Relaxed structures: amorphous Al0.8Sc0.2O1.29N0.14 on GaN

The learned potential PET-MAD made the insulator by melting and quenching. DFT then relaxed each cell, the stacks only partly.

A periodic stack with two interfaces, and hydrogen caps where the channel is cut (Al40Ga120H18N128O72Sc10), relaxed in r2SCAN:
388
Lattice="9.5674 5.5237 0 -9.5674 5.5237 0 0 0 45.7882" pbc="T T T"
Ga 1.67 2.724 0.023
Ga -4.709 8.281 0.007
Ga -6.372 5.544 0.142
Ga -1.577 8.27 0.085
Ga 1.573 8.25 0.066
N -0.007 1.82 0.532
N 4.831 4.627 0.52
N -1.654 4.483 0.587
N 1.596 4.547 0.649
N -4.774 4.605 0.625
N 7.95 4.609 0.637
N -0.006 7.238 0.578
N -3.152 7.336 0.672
N 3.129 7.329 0.676
N -6.317 7.381 0.701
N 1.579 10.123 0.676
N 6.218 7.414 0.794
Ga -0.006 1.841 2.549
Ga 4.797 4.617 2.534
Ga 3.199 1.849 2.628
Ga -4.77 4.592 2.584
Ga -1.607 4.581 2.559
Ga 1.596 4.603 2.589
Ga 7.964 4.613 2.586
Ga 0.004 7.34 2.575
Ga -3.188 7.358 2.61
Ga 3.192 7.361 2.598
Ga 1.586 10.129 2.615
Ga 6.357 7.374 2.651
N 0 0 3.237
N -4.784 2.762 3.237
N -1.595 2.762 3.237
N 1.595 2.762 3.237
N 4.784 2.762 3.237
N -6.378 5.524 3.237
N -3.189 5.524 3.237
N 0 5.524 3.237
N 3.189 5.524 3.237
N 6.378 5.524 3.237
N -1.595 8.286 3.237
N 1.595 8.286 3.237
Ga 0 0 5.194
Ga -4.784 2.762 5.194
Ga -1.595 2.762 5.194
Ga 1.595 2.762 5.194
Ga 4.784 2.762 5.194
Ga -6.378 5.524 5.194
Ga -3.189 5.524 5.194
Ga 0 5.524 5.194
Ga 3.189 5.524 5.194
Ga 6.378 5.524 5.194
Ga -1.595 8.286 5.194
Ga 1.595 8.286 5.194
N -3.189 1.841 5.835
N 0 1.841 5.835
N 3.189 1.841 5.835
N -7.973 4.603 5.835
N -4.784 4.603 5.835
N -1.595 4.603 5.835
N 1.595 4.603 5.835
N 4.784 4.603 5.835
N 7.973 4.603 5.835
N -3.189 7.365 5.835
N 0 7.365 5.835
N 3.189 7.365 5.835
Ga -3.189 1.841 7.792
Ga 0 1.841 7.792
Ga 3.189 1.841 7.792
Ga -7.973 4.603 7.792
Ga -4.784 4.603 7.792
Ga -1.595 4.603 7.792
Ga 1.595 4.603 7.792
Ga 4.784 4.603 7.792
Ga 7.973 4.603 7.792
Ga -3.189 7.365 7.792
Ga 0 7.365 7.792
Ga 3.189 7.365 7.792
N 0 0 8.432
N -4.784 2.762 8.432
N -1.595 2.762 8.432
N 1.595 2.762 8.432
N 4.784 2.762 8.432
N -6.378 5.524 8.432
N -3.189 5.524 8.432
N 0 5.524 8.432
N 3.189 5.524 8.432
N 6.378 5.524 8.432
N -1.595 8.286 8.432
N 1.595 8.286 8.432
Ga 0 0 10.389
Ga -4.784 2.762 10.389
Ga -1.595 2.762 10.389
Ga 1.595 2.762 10.389
Ga 4.784 2.762 10.389
Ga -6.378 5.524 10.389
Ga -3.189 5.524 10.389
Ga 0 5.524 10.389
Ga 3.189 5.524 10.389
Ga 6.378 5.524 10.389
Ga -1.595 8.286 10.389
Ga 1.595 8.286 10.389
N -3.189 1.841 11.029
N 0 1.841 11.029
N 3.189 1.841 11.029
N -7.973 4.603 11.029
N -4.784 4.603 11.029
N -1.595 4.603 11.029
N 1.595 4.603 11.029
N 4.784 4.603 11.029
N 7.973 4.603 11.029
N -3.189 7.365 11.029
N 0 7.365 11.029
N 3.189 7.365 11.029
H -3.189 1.841 12.049
H 0 1.841 12.049
H 3.189 1.841 12.049
H -7.973 4.603 12.049
H -1.595 4.603 12.049
H 4.784 4.603 12.049
H -3.189 7.365 12.049
H 0 7.365 12.049
H 3.189 7.365 12.049
H -3.189 1.841 16.009
H 0 1.841 16.009
H 3.189 1.841 16.009
H -7.973 4.603 16.009
H -1.595 4.603 16.009
H 4.784 4.603 16.009
H -3.189 7.365 16.009
H 0 7.365 16.009
H 3.189 7.365 16.009
N -3.189 1.841 17.029
N 0 1.841 17.029
N 3.189 1.841 17.029
N -7.973 4.603 17.029
N -4.784 4.603 17.029
N -1.595 4.603 17.029
N 1.595 4.603 17.029
N 4.784 4.603 17.029
N 7.973 4.603 17.029
N -3.189 7.365 17.029
N 0 7.365 17.029
N 3.189 7.365 17.029
Ga 0 0 17.669
Ga -4.784 2.762 17.669
Ga -1.595 2.762 17.669
Ga 1.595 2.762 17.669
Ga 4.784 2.762 17.669
Ga -6.378 5.524 17.669
Ga -3.189 5.524 17.669
Ga 0 5.524 17.669
Ga 3.189 5.524 17.669
Ga 6.378 5.524 17.669
Ga -1.595 8.286 17.669
Ga 1.595 8.286 17.669
N 0 0 19.626
N -4.784 2.762 19.626
N -1.595 2.762 19.626
N 1.595 2.762 19.626
N 4.784 2.762 19.626
N -6.378 5.524 19.626
N -3.189 5.524 19.626
N 0 5.524 19.626
N 3.189 5.524 19.626
N 6.378 5.524 19.626
N -1.595 8.286 19.626
N 1.595 8.286 19.626
Ga -3.189 1.841 20.266
Ga 0 1.841 20.266
Ga 3.189 1.841 20.266
Ga -7.973 4.603 20.266
Ga -4.784 4.603 20.266
Ga -1.595 4.603 20.266
Ga 1.595 4.603 20.266
Ga 4.784 4.603 20.266
Ga 7.973 4.603 20.266
Ga -3.189 7.365 20.266
Ga 0 7.365 20.266
Ga 3.189 7.365 20.266
N -3.189 1.841 22.223
N 0 1.841 22.223
N 3.189 1.841 22.223
N -7.973 4.603 22.223
N -4.784 4.603 22.223
N -1.595 4.603 22.223
N 1.595 4.603 22.223
N 4.784 4.603 22.223
N 7.973 4.603 22.223
N -3.189 7.365 22.223
N 0 7.365 22.223
N 3.189 7.365 22.223
Ga 0 0 22.863
Ga -4.784 2.762 22.863
Ga -1.595 2.762 22.863
Ga 1.595 2.762 22.863
Ga 4.784 2.762 22.863
Ga -6.378 5.524 22.863
Ga -3.189 5.524 22.863
Ga 0 5.524 22.863
Ga 3.189 5.524 22.863
Ga 6.378 5.524 22.863
Ga -1.595 8.286 22.863
Ga 1.595 8.286 22.863
N 0 0 24.82
N -4.784 2.762 24.82
N -1.595 2.762 24.82
N 1.595 2.762 24.82
N 4.784 2.762 24.82
N -6.378 5.524 24.82
N -3.189 5.524 24.82
N 0 5.524 24.82
N 3.189 5.524 24.82
N 6.378 5.524 24.82
N -1.595 8.286 24.82
N 1.595 8.286 24.82
Ga -4.773 4.608 25.394
Ga 4.779 4.612 25.443
Ga -3.189 7.37 25.425
Ga 0.003 7.368 25.448
Ga 0.009 1.845 25.492
Ga -3.203 1.859 25.48
Ga -7.98 4.619 25.496
Ga -1.577 4.598 25.462
Ga 1.606 4.593 25.471
Ga 7.971 4.607 25.483
Ga -6.379 7.357 25.513
Ga 3.184 7.367 25.499
N -4.688 4.651 27.284
N -3.183 7.389 27.341
N 0.006 1.855 27.449
N -1.516 4.592 27.421
N 1.664 4.572 27.385
N 4.772 4.642 27.371
N 0.016 7.405 27.36
N -3.26 1.918 27.45
N 7.94 4.633 27.456
N -7.983 4.684 27.495
N -6.339 7.311 27.515
N 3.169 7.409 27.503
Ga -3.115 5.552 27.922
Ga -1.603 2.742 28.037
Ga 4.813 2.808 27.984
Ga 0.115 5.56 28.017
Ga 6.319 5.573 28.035
Ga -1.598 8.28 28.017
Ga -0.077 0.062 28.143
Ga -4.862 2.917 28.11
Ga -6.26 5.413 28.058
Ga 3.202 5.533 28.076
Ga 1.558 8.349 28.09
Ga 1.618 2.751 28.223
O -5.676 3.998 29.563
O 5.357 3.13 29.747
O -2.891 5.619 29.767
O -1.668 7.897 29.814
O -1.716 2.645 29.937
N 0.328 5.661 29.876
O 6.121 5.871 29.853
O 1.068 8.644 29.856
O 3.3 5.349 29.959
N 1.752 2.88 30.067
O 9.059 5.673 30.061
Al -3.365 7.243 30.49
Sc -1.385 4.569 30.553
Al 1.748 4.655 30.594
Al -0.118 7.47 30.625
O -5.109 6.512 30.691
Al 7.48 6.556 30.744
Al 0.704 10.138 30.894
Sc 4.869 4.587 30.975
Al 2.876 1.846 31.084
Al -5.637 4.861 31.122
N -7.398 5.563 31.548
O -0.182 9.004 31.893
O 3.607 3.159 32.071
O 7.051 4.996 32.113
O -0.499 6.462 32.058
O -2.426 4.577 32.235
O -2.761 7.649 32.156
O -3.074 1.925 32.275
O 1.747 4.963 32.393
Al -1.72 9.024 32.674
N -5.252 4.298 32.905
Al -3.57 3.489 33.037
Al -2.027 6.148 32.978
Al 6.154 6.02 33.232
Al -7.007 5.05 33.308
O 4.548 5.355 33.263
Al 3.119 4.234 33.373
Al 0.678 6.003 33.365
O -0.805 5.552 34.218
O -3.245 6.191 34.24
O 1.48 7.29 34.163
O 1.135 10.263 34.314
O -6.287 6.147 34.517
O -1.612 8.947 34.483
Al -4.676 5.248 34.669
O 4.666 2.996 34.795
O 6.883 6.133 34.821
O 2.294 4.277 34.936
N -3.318 3.642 34.954
Al -1.832 4.789 35.425
Sc 0.928 8.437 35.519
Sc -3.144 7.677 35.636
Al 7.727 4.777 35.682
Al -8.262 5.7 35.812
Al -6.019 7.531 35.814
Al -3.208 2.026 35.907
Sc 4.62 4.734 35.855
O 1.735 1.885 36.178
Al 1.259 3.666 36.281
O -0.481 4.006 36.269
O -4.74 6.322 36.347
O 9.206 5.318 36.486
O 4.878 6.726 36.484
N 6.45 3.994 36.714
O -7.404 4.442 36.69
O -2.161 6.084 36.694
O 3.713 3.543 37.121
O 0.646 7.232 37.103
O -2.172 1.844 37.306
O -5.022 3.536 37.905
O 1.373 4.433 37.887
Sc -0.51 5.428 37.887
Sc -3.876 5.587 38.091
Al 4.555 7.311 38.124
Al -6.546 4.37 38.209
Al 6.127 3.631 38.491
Sc 8.744 5.853 38.49
Al 3.067 4.392 38.594
O 3.113 6.344 38.576
Al 1.534 7.213 38.63
Al -2.323 2.762 38.823
O -2.279 4.493 38.753
O -5.801 5.74 38.998
O -3.963 7.511 38.957
O 1.937 8.845 39.194
O -1.836 9.655 39.173
O 4.958 4.68 39.417
O 5.839 7.274 39.405
O -0.835 2.149 39.494
O 2.775 2.9 39.525
O 0.316 6.36 39.547
O -8.778 5.732 39.689
Al -5.521 7.25 39.9
Sc 0.981 2.349 40.325
Al 5.63 5.923 40.545
Al 1.331 9.803 40.582
Al -1.841 9.368 40.92
Al 0.583 5.977 41.249
O 7.207 5.526 41.311
O 1.136 4.277 41.389
O -0.158 9.279 41.522
O -5.815 7.138 41.591
O -2.873 8.235 41.637
O -7.016 4.415 41.728
O 1.917 6.972 41.759
O -0.993 6.016 42.009
O 4.862 6.626 41.96
O 0.427 2.025 42.242
O -2.422 3.23 42.394
Sc -1.193 1.013 42.669
Al 3.263 6.779 42.82
Al -1.661 4.733 42.928
Al -3.746 2.255 43.05
Al 1.064 3.538 42.969
Al -2.841 7.433 43.145
Al -6.587 4.06 43.309
Al -5.999 7.223 43.263
Al -0.03 9.094 43.289
N 4.234 8.308 43.823
O -2.814 5.735 43.895
O -0.2 10.752 43.899
O 2.268 2.749 43.998
O -0.2 4.312 44.011
O 2.879 5.538 43.955
O -4.466 7.857 43.976
O -1.454 8.257 43.993
O 1.517 8.673 44.024
O -6.319 5.644 44.073
N 7.02 6.864 44.216
Ga -1.757 2.575 45.712
Ga -0.026 5.305 45.731
Ga 3.159 5.503 45.727
Ga 6.422 5.685 45.705
Ga 4.659 8.278 45.739
Ga -0.012 11.006 45.75
Ga -3.182 5.516 45.756

A periodic stack with two interfaces, and hydrogen caps where the channel is cut (Al40Ga120H18N128O72Sc10), relaxed in r2SCAN:
388
Lattice="9.5674 5.5237 0 -9.5674 5.5237 0 0 0 45.4498" pbc="T T T"
Ga -6.392 5.566 0.043
Ga 3.21 5.586 0
Ga -1.609 8.299 0.006
Ga 4.698 8.323 0.029
Ga 1.583 2.8 0.074
Ga -3.227 5.552 0.111
Ga -0.017 5.574 0.285
N -3.208 1.883 0.527
N -8.023 4.648 0.544
N 4.794 4.624 0.598
N 7.97 4.631 0.592
N 1.603 4.665 0.626
N -3.218 7.412 0.641
N -0.027 1.943 0.695
N 3.189 1.885 0.674
N -4.811 4.626 0.692
N -1.621 4.667 0.702
N -0.03 7.413 0.676
N 3.122 7.398 0.661
Ga -3.19 1.845 2.546
Ga 1.583 10.129 2.541
Ga 3.198 1.846 2.605
Ga -0.006 1.852 2.606
Ga -4.791 4.603 2.623
Ga -1.607 4.599 2.643
Ga 1.61 4.606 2.623
Ga 4.791 4.601 2.566
Ga 7.973 4.61 2.566
Ga -3.196 7.379 2.592
Ga 0.001 7.391 2.624
Ga 3.173 7.371 2.587
N 0 0 3.237
N -4.784 2.762 3.237
N -1.595 2.762 3.237
N 1.595 2.762 3.237
N 4.784 2.762 3.237
N -6.378 5.524 3.237
N -3.189 5.524 3.237
N 0 5.524 3.237
N 3.189 5.524 3.237
N 6.378 5.524 3.237
N -1.595 8.286 3.237
N 1.595 8.286 3.237
Ga 0 0 5.194
Ga -4.784 2.762 5.194
Ga -1.595 2.762 5.194
Ga 1.595 2.762 5.194
Ga 4.784 2.762 5.194
Ga -6.378 5.524 5.194
Ga -3.189 5.524 5.194
Ga 0 5.524 5.194
Ga 3.189 5.524 5.194
Ga 6.378 5.524 5.194
Ga -1.595 8.286 5.194
Ga 1.595 8.286 5.194
N -3.189 1.841 5.834
N 0 1.841 5.834
N 3.189 1.841 5.834
N -7.973 4.603 5.834
N -4.784 4.603 5.834
N -1.595 4.603 5.834
N 1.595 4.603 5.834
N 4.784 4.603 5.834
N 7.973 4.603 5.834
N -3.189 7.365 5.834
N 0 7.365 5.834
N 3.189 7.365 5.834
Ga -3.189 1.841 7.791
Ga 0 1.841 7.791
Ga 3.189 1.841 7.791
Ga -7.973 4.603 7.791
Ga -4.784 4.603 7.791
Ga -1.595 4.603 7.791
Ga 1.595 4.603 7.791
Ga 4.784 4.603 7.791
Ga 7.973 4.603 7.791
Ga -3.189 7.365 7.791
Ga 0 7.365 7.791
Ga 3.189 7.365 7.791
N 0 0 8.432
N -4.784 2.762 8.432
N -1.595 2.762 8.432
N 1.595 2.762 8.432
N 4.784 2.762 8.432
N -6.378 5.524 8.432
N -3.189 5.524 8.432
N 0 5.524 8.432
N 3.189 5.524 8.432
N 6.378 5.524 8.432
N -1.595 8.286 8.432
N 1.595 8.286 8.432
Ga 0 0 10.389
Ga -4.784 2.762 10.389
Ga -1.595 2.762 10.389
Ga 1.595 2.762 10.389
Ga 4.784 2.762 10.389
Ga -6.378 5.524 10.389
Ga -3.189 5.524 10.389
Ga 0 5.524 10.389
Ga 3.189 5.524 10.389
Ga 6.378 5.524 10.389
Ga -1.595 8.286 10.389
Ga 1.595 8.286 10.389
N -3.189 1.841 11.029
N 0 1.841 11.029
N 3.189 1.841 11.029
N -7.973 4.603 11.029
N -4.784 4.603 11.029
N -1.595 4.603 11.029
N 1.595 4.603 11.029
N 4.784 4.603 11.029
N 7.973 4.603 11.029
N -3.189 7.365 11.029
N 0 7.365 11.029
N 3.189 7.365 11.029
H -3.189 1.841 12.049
H 0 1.841 12.049
H 3.189 1.841 12.049
H -7.973 4.603 12.049
H -1.595 4.603 12.049
H 4.784 4.603 12.049
H -3.189 7.365 12.049
H 0 7.365 12.049
H 3.189 7.365 12.049
H -3.189 1.841 16.009
H 0 1.841 16.009
H 3.189 1.841 16.009
H -7.973 4.603 16.009
H -1.595 4.603 16.009
H 4.784 4.603 16.009
H -3.189 7.365 16.009
H 0 7.365 16.009
H 3.189 7.365 16.009
N -3.189 1.841 17.029
N 0 1.841 17.029
N 3.189 1.841 17.029
N -7.973 4.603 17.029
N -4.784 4.603 17.029
N -1.595 4.603 17.029
N 1.595 4.603 17.029
N 4.784 4.603 17.029
N 7.973 4.603 17.029
N -3.189 7.365 17.029
N 0 7.365 17.029
N 3.189 7.365 17.029
Ga 0 0 17.669
Ga -4.784 2.762 17.669
Ga -1.595 2.762 17.669
Ga 1.595 2.762 17.669
Ga 4.784 2.762 17.669
Ga -6.378 5.524 17.669
Ga -3.189 5.524 17.669
Ga 0 5.524 17.669
Ga 3.189 5.524 17.669
Ga 6.378 5.524 17.669
Ga -1.595 8.286 17.669
Ga 1.595 8.286 17.669
N 0 0 19.626
N -4.784 2.762 19.626
N -1.595 2.762 19.626
N 1.595 2.762 19.626
N 4.784 2.762 19.626
N -6.378 5.524 19.626
N -3.189 5.524 19.626
N 0 5.524 19.626
N 3.189 5.524 19.626
N 6.378 5.524 19.626
N -1.595 8.286 19.626
N 1.595 8.286 19.626
Ga -3.189 1.841 20.266
Ga 0 1.841 20.266
Ga 3.189 1.841 20.266
Ga -7.973 4.603 20.266
Ga -4.784 4.603 20.266
Ga -1.595 4.603 20.266
Ga 1.595 4.603 20.266
Ga 4.784 4.603 20.266
Ga 7.973 4.603 20.266
Ga -3.189 7.365 20.266
Ga 0 7.365 20.266
Ga 3.189 7.365 20.266
N -3.189 1.841 22.223
N 0 1.841 22.223
N 3.189 1.841 22.223
N -7.973 4.603 22.223
N -4.784 4.603 22.223
N -1.595 4.603 22.223
N 1.595 4.603 22.223
N 4.784 4.603 22.223
N 7.973 4.603 22.223
N -3.189 7.365 22.223
N 0 7.365 22.223
N 3.189 7.365 22.223
Ga 0 0 22.863
Ga -4.784 2.762 22.863
Ga -1.595 2.762 22.863
Ga 1.595 2.762 22.863
Ga 4.784 2.762 22.863
Ga -6.378 5.524 22.863
Ga -3.189 5.524 22.863
Ga 0 5.524 22.863
Ga 3.189 5.524 22.863
Ga 6.378 5.524 22.863
Ga -1.595 8.286 22.863
Ga 1.595 8.286 22.863
N 0 0 24.82
N -4.784 2.762 24.82
N -1.595 2.762 24.82
N 1.595 2.762 24.82
N 4.784 2.762 24.82
N -6.378 5.524 24.82
N -3.189 5.524 24.82
N 0 5.524 24.82
N 3.189 5.524 24.82
N 6.378 5.524 24.82
N -1.595 8.286 24.82
N 1.595 8.286 24.82
Ga -1.597 4.595 25.444
Ga 0.003 1.823 25.491
Ga -7.966 4.599 25.498
Ga -4.793 4.59 25.488
Ga 1.603 4.61 25.455
Ga 4.793 4.587 25.462
Ga -6.375 7.36 25.491
Ga -3.205 7.369 25.48
Ga 0.013 7.365 25.453
Ga 3.201 7.363 25.479
Ga 6.366 7.365 25.487
Ga -1.582 10.125 25.452
N -1.594 4.544 27.381
N 4.864 4.529 27.375
N -4.789 4.552 27.428
N 1.616 4.615 27.39
N -6.409 7.341 27.437
N -3.214 7.339 27.438
N 0.035 7.334 27.401
N 3.24 7.323 27.402
N -1.533 10.071 27.395
N 1.625 10.068 27.446
N 0.006 1.754 27.482
N 6.374 7.317 27.452
Ga -1.606 2.699 28.039
Ga 1.577 2.771 28.014
Ga -3.203 5.476 27.974
Ga -0.001 5.502 27.981
Ga 3.29 5.483 28.047
Ga 6.443 5.458 27.987
Ga -1.577 8.229 27.971
Ga -6.363 5.501 28.147
Ga 1.657 8.202 28.071
Ga 0.04 10.928 28.148
Ga 4.73 2.731 28.201
Ga 4.774 8.244 28.213
O 1.291 3.285 29.826
O -0.446 5.447 29.827
O -1.509 8.064 29.841
O -1.528 2.698 29.922
O 6.794 5.284 29.872
N 3.656 5.365 29.865
O -3.212 5.548 29.864
O 1.917 8.17 29.916
N -6.335 5.398 30.04
O 0.088 10.365 30.015
N -4.681 2.766 30.128
N 4.357 2.849 30.07
Al -0.262 3.794 30.489
Al -1.79 6.444 30.527
Al 1.781 9.834 30.601
Al 2.758 3.891 30.694
Al 5.295 4.479 30.677
Al -4.455 4.559 30.757
Al -1.465 9.605 30.814
Sc 3.301 6.935 31.043
Sc -3.084 1.8 31.08
Al -5.839 6.907 31.075
O -3.099 9.062 31.653
O 5.292 5.846 31.924
O 2.675 2.5 31.991
O 2.349 5.021 32.106
O -4.884 5.779 32.127
O -3.462 3.69 32.212
O -0.46 4.039 32.188
O -1.808 6.339 32.236
O 2.062 9.523 32.296
O -0.885 9.596 32.571
O -1.84 1.769 32.996
Al -1.918 3.494 33.071
Al -0.44 5.585 33.236
O 3.834 7.264 33.201
Sc -5.767 3.825 33.325
Al -2.491 9.107 33.268
Al 2.393 3.604 33.35
O 0.55 7.066 33.366
Al 4.995 5.792 33.735
Sc -3.429 5.942 33.654
Sc 0.66 9.192 33.949
Sc 2.214 6.337 34.037
O 3.898 4.388 34.144
O -1.782 4.793 34.244
O 1.052 4.553 34.295
Al 8.205 6.171 34.259
O -2.944 7.764 34.327
N 6.706 5.021 34.377
O 0.335 0.29 34.543
O 2.535 2.386 34.728
O -4.78 4.886 34.779
O 2.507 9.148 34.804
Al 1.482 1.221 35.562
O 4.758 6.43 35.618
Al 3.726 3.335 35.696
O -0.424 8.516 35.657
O -1.848 1.318 35.927
O 1.847 6.817 35.885
Al -6.062 4.483 36.002
Al 6.319 5.787 36.026
Al 1.065 4.256 36.088
Sc -2.459 8.474 36.192
O 0.516 2.548 36.449
O -7.039 5.792 36.519
O -4.663 7.912 36.592
O 2.73 4.422 36.651
O -0.094 5.386 36.745
Al 0.288 7.221 36.733
Sc 3.367 6.696 37.12
Al -1.029 2.183 37.211
O -5.344 3.324 37.161
O 6.44 4.635 37.3
O -2.082 3.598 37.395
O -1.647 7.141 37.426
Al -1.643 5.333 37.648
Al -3.82 3.747 37.969
O -3.576 5.547 38.032
Al -4.748 6.984 38.144
O 1.362 7.594 38.203
O 4.266 5.632 38.748
O -0.962 1.266 38.764
Al 5.694 4.521 38.947
O -6.032 6.439 39.127
O -3.815 8.245 39.137
O -0.943 9.017 39.083
O -1.047 5.571 39.318
N -3.713 2.699 39.436
Al 0.717 8.55 39.466
Sc -2.048 7.359 39.563
Al 8.766 5.103 39.769
Al -2.375 1.614 39.865
O 1.084 10.279 39.889
O 6.93 5.364 39.959
Al -7.012 5.748 40.323
Al 3.489 5.683 40.332
O 1.858 5.24 40.451
Al 0.213 5.595 40.514
Al -4.801 3.16 40.743
O 0.137 7.437 40.882
O -5.911 4.546 41.231
O 4.591 4.629 41.163
O 3.655 7.317 41.239
O -1.414 1.515 41.426
O 2.05 1.478 41.521
O -2.547 6.472 41.527
O -0.529 4.462 41.679
O -0.859 9.823 41.745
O -3.667 3.801 41.99
Al -2.187 4.688 42.348
Sc 0.072 2.598 42.411
Al -0.173 8.314 42.438
Al 7.94 5.65 42.538
Al -5.045 4.616 42.844
Al 4.817 4.62 42.83
Al 3.049 1.894 42.892
Al -3.188 7.29 42.929
Al 3.008 7.386 42.897
N 4.78 2.769 43.38
N 1.333 7.924 43.444
O 6.393 5.33 43.456
O 3.576 5.763 43.61
O -1.65 7.987 43.597
O -0.468 0.734 43.72
O 1.746 2.799 43.706
O -1.411 3.468 43.663
O -3.391 5.611 43.693
O -6.113 5.822 43.662
O 4.101 8.61 43.734
Ga 1.53 8.304 45.271
Ga -0.041 0.136 45.401
Ga -1.588 2.846 45.365
Ga 4.758 2.776 45.363
Ga 6.39 5.547 45.366
